Relaxed structures from a DFT study of the (21-31) twin boundary in WC-type MoP

They can include metastable forms and reference structures, such as a clean host or a free molecule. Learned potentials proposed many of the starting structures, and made any amorphous part.

One form of the boundary (MoP), relaxed in r2SCAN:
{"group": "P2_1", "cell": {"a": 4.537, "b": 24.69, "c": 6.444, "beta": 101.0}, "sites": [["Mo", "2a", 0.0227, 0.7317, 0.5952], ["Mo", "2a", 0.0733, 0.4434, 0.8502], ["Mo", "2a", 0.0816, 0.0249, 0.7926], ["Mo", "2a", 0.1764, 0.6465, 0.2419], ["Mo", "2a", 0.1929, 0.8208, 0.1782], ["Mo", "2a", 0.2387, 0.3622, 0.4925], ["Mo", "2a", 0.2442, 0.1072, 0.4339], ["Mo", "2a", 0.3377, 0.5655, 0.8848], ["Mo", "2a", 0.3473, 0.9035, 0.8281], ["Mo", "2a", 0.3862, 0.2855, 0.1385], ["Mo", "2a", 0.4053, 0.1831, 0.0721], ["Mo", "2a", 0.4968, 0.4845, 0.5285], ["P", "2a", 0.0128, 0.5185, 0.5941], ["P", "2a", 0.0939, 0.8176, 0.7912], ["P", "2a", 0.1118, 0.7277, 0.9981], ["P", "2a", 0.1404, 0.0984, 0.0488], ["P", "2a", 0.1714, 0.4369, 0.2379], ["P", "2a", 0.2447, 0.8957, 0.4416], ["P", "2a", 0.2701, 0.6419, 0.6276], ["P", "2a", 0.3009, 0.1822, 0.6912], ["P", "2a", 0.322, 0.3553, 0.8733], ["P", "2a", 0.4093, 0.9775, 0.0849], ["P", "2a", 0.4375, 0.5593, 0.2729], ["P", "2a", 0.4897, 0.7699, 0.4834]]}

One form of the boundary (MoP), relaxed in r2SCAN:
{"group": "P2_1", "cell": {"a": 4.537, "b": 24.519, "c": 6.444, "beta": 101.0}, "sites": [["Mo", "2a", 0.0038, 0.682, 0.7838], ["Mo", "2a", 0.0564, 0.4007, 0.0299], ["Mo", "2a", 0.0989, 0.9831, 0.6123], ["Mo", "2a", 0.1633, 0.6069, 0.4233], ["Mo", "2a", 0.2041, 0.7822, 0.0075], ["Mo", "2a", 0.2241, 0.3233, 0.6785], ["Mo", "2a", 0.2547, 0.0649, 0.2548], ["Mo", "2a", 0.3251, 0.5237, 0.0661], ["Mo", "2a", 0.3589, 0.8576, 0.6488], ["Mo", "2a", 0.4188, 0.1454, 0.8964], ["Mo", "2a", 0.4449, 0.7305, 0.4598], ["Mo", "2a", 0.4779, 0.442, 0.7097], ["P", "2a", 0.0065, 0.976, 0.2245], ["P", "2a", 0.018, 0.7679, 0.603], ["P", "2a", 0.0972, 0.6891, 0.1702], ["P", "2a", 0.1545, 0.0585, 0.8666], ["P", "2a", 0.1593, 0.3943, 0.4161], ["P", "2a", 0.2641, 0.5969, 0.8076], ["P", "2a", 0.2654, 0.8539, 0.2675], ["P", "2a", 0.3111, 0.312, 0.0599], ["P", "2a", 0.3252, 0.1411, 0.5147], ["P", "2a", 0.4181, 0.5177, 0.4542], ["P", "2a", 0.4262, 0.9344, 0.9022], ["P", "2a", 0.4857, 0.2174, 0.1581]]}

One form of the boundary (MoP), relaxed in r2SCAN:
{"group": "P2_1", "cell": {"a": 4.537, "b": 24.715, "c": 6.444, "beta": 101.0}, "sites": [["Mo", "2a", 0.0298, 0.7291, 0.469], ["Mo", "2a", 0.0603, 0.0261, 0.9379], ["Mo", "2a", 0.0937, 0.4448, 0.7057], ["Mo", "2a", 0.1764, 0.8255, 0.3299], ["Mo", "2a", 0.1962, 0.6465, 0.1004], ["Mo", "2a", 0.2254, 0.1082, 0.5817], ["Mo", "2a", 0.2546, 0.3627, 0.3501], ["Mo", "2a", 0.3239, 0.9039, 0.974], ["Mo", "2a", 0.3607, 0.5668, 0.7402], ["Mo", "2a", 0.3821, 0.1846, 0.2244], ["Mo", "2a", 0.4413, 0.283, 0.9945], ["Mo", "2a", 0.4845, 0.9853, 0.6169], ["P", "2a", 0.0333, 0.5197, 0.4497], ["P", "2a", 0.0562, 0.8164, 0.9515], ["P", "2a", 0.119, 0.0992, 0.1954], ["P", "2a", 0.1464, 0.7202, 0.8511], ["P", "2a", 0.1919, 0.4378, 0.0922], ["P", "2a", 0.2267, 0.8972, 0.5882], ["P", "2a", 0.2864, 0.1877, 0.8348], ["P", "2a", 0.2876, 0.642, 0.4804], ["P", "2a", 0.3389, 0.3565, 0.7348], ["P", "2a", 0.3893, 0.9784, 0.2287], ["P", "2a", 0.449, 0.2701, 0.413], ["P", "2a", 0.4587, 0.5599, 0.1274]]}

One form of the boundary (48 Mo and 48 P atoms), relaxed in r2SCAN:
96
Lattice="4.5373 0 0 -2.078 12.6505 0 0 0 24.5901" pbc="T T T"
P 0.403 3.466 0.689
P 1.653 9.785 0.668
Mo 0.476 5.905 0.829
Mo 1.686 12.237 0.828
P 2.746 5.494 1.699
P -0.575 11.818 1.664
Mo 1.522 1.632 1.842
Mo 2.803 7.944 1.814
P 3.785 1.243 2.623
P 0.565 7.525 2.613
Mo 0.47 9.955 2.833
Mo 3.825 3.662 2.872
P 1.521 3.331 3.706
P 2.698 9.462 3.732
Mo -1.78 11.985 3.795
Mo 1.648 5.723 3.86
Mo 2.607 1.402 4.713
Mo -0.556 7.667 4.666
P 0.459 11.647 4.76
P -0.663 5.296 4.906
P 0.273 1.026 5.58
Mo 0.507 3.421 5.9
P 2.232 10.768 5.986
Mo 1.942 8.33 6.1
P 2.882 2.587 6.808
P -0.266 8.777 6.882
Mo -0.254 6.318 7.168
Mo 1.045 12.614 7.195
P 0.87 0.404 7.926
P 2.001 6.702 7.918
Mo 1.98 4.298 8.195
Mo -1.298 10.611 8.155
P -0.275 4.657 8.923
Mo -0.303 2.23 9.035
P 0.964 10.953 8.981
Mo 0.885 8.53 9.102
P 1.951 2.639 9.934
P -1.377 8.938 9.965
Mo 1.962 0.188 10.103
Mo 3.14 6.513 10.088
P 4.23 0.619 10.927
P 0.87 6.929 10.948
Mo 0.836 4.478 11.106
Mo 2.097 10.81 11.132
P 3.104 4.904 11.935
P -0.164 11.227 11.956
Mo 3.078 2.447 12.121
Mo -0.224 8.78 12.143
P 0.806 2.866 12.963
P 2.057 9.184 12.984
Mo 0.773 0.413 13.123
Mo 1.983 6.746 13.124
P 3.034 0.832 13.959
P -0.287 7.157 13.994
Mo -0.344 4.707 14.109
Mo 0.937 11.019 14.137
P 1.894 5.125 14.908
P -1.326 11.407 14.918
Mo 1.989 2.696 15.129
Mo -1.366 8.989 15.167
P -0.239 3.189 16.028
P 0.938 9.32 16.001
Mo 4.239 0.665 16.09
Mo 0.812 6.928 16.155
Mo 3.016 4.984 16.961
Mo -0.147 11.248 17.008
P 2 1.004 17.055
P 3.122 7.354 17.201
P 2.186 11.624 17.875
Mo 1.953 9.23 18.195
P 0.228 1.882 18.281
Mo 0.517 4.321 18.395
P -0.422 10.063 19.103
P 2.726 3.874 19.177
Mo 1.415 0.037 19.49
Mo 2.713 6.333 19.463
P 0.458 5.948 20.213
P 1.589 12.247 20.221
Mo 3.757 2.04 20.45
Mo 0.479 8.353 20.49
P 2.735 7.994 21.218
P 1.495 1.698 21.276
Mo 2.762 10.42 21.33
Mo 1.575 4.12 21.397
P 0.508 10.012 22.229
P 3.837 3.713 22.26
Mo -0.681 6.137 22.383
Mo 0.498 12.463 22.398
P 1.589 5.721 23.243
P -1.77 12.032 23.222
Mo 0.362 1.84 23.428
Mo 1.623 8.173 23.401
P -0.644 7.747 24.23
P 2.623 1.424 24.251
Mo 2.683 3.871 24.438
Mo -0.619 10.204 24.416

The cleaved cell (24 Mo and 24 P atoms, net moment 0.6 μB), relaxed in r2SCAN:
48
Lattice="4.5373 0 0 1.2297 6.3253 0 0 0 37.6903" pbc="T T F"
P 5.357 4.242 6.784
P 1.905 0.922 7.621
Mo 3.161 4.782 7.758
Mo 5.491 6.196 8.258
Mo 0.745 2.92 8.839
P 2.961 3.357 9.602
Mo 2.734 0.909 9.965
P 0.459 1.239 10.665
Mo 1.714 5.15 10.785
P 3.967 5.538 11.668
Mo 3.966 3.115 11.821
P 1.696 3.518 12.651
Mo 1.636 1.074 12.856
P 3.916 1.486 13.676
Mo 5.117 5.365 13.824
P 2.843 5.777 14.677
Mo 2.798 3.327 14.848
P 5.07 3.749 15.684
Mo 0.489 1.301 15.85
P 2.753 1.71 16.697
Mo 3.955 5.584 16.849
P 1.668 6.002 17.664
Mo 1.665 3.566 17.878
P 3.945 3.96 18.735
Mo 3.898 1.519 18.851
P 1.611 1.942 19.73
Mo 2.841 5.857 19.753
P 5.12 6.302 20.856
Mo 5.035 3.755 20.953
P 2.778 3.05 21.895
Mo 2.685 5.44 22.282
Mo 3.753 1.116 23.149
P 4.955 4.994 23.078
P 1.491 0.79 24.005
Mo 1.583 3.2 24.169
P 3.842 2.78 24.999
Mo 3.85 5.224 25.201
P 1.583 4.806 26.037
Mo 0.393 0.932 26.182
P 2.662 0.523 27.039
Mo 2.709 2.968 27.186
P 4.97 2.55 27.994
Mo 4.974 4.986 28.177
P 2.709 4.557 29.104
Mo 1.533 0.732 29.198
P 3.771 0.258 30.091
Mo 3.86 2.697 30.07
P 1.556 2.589 30.906
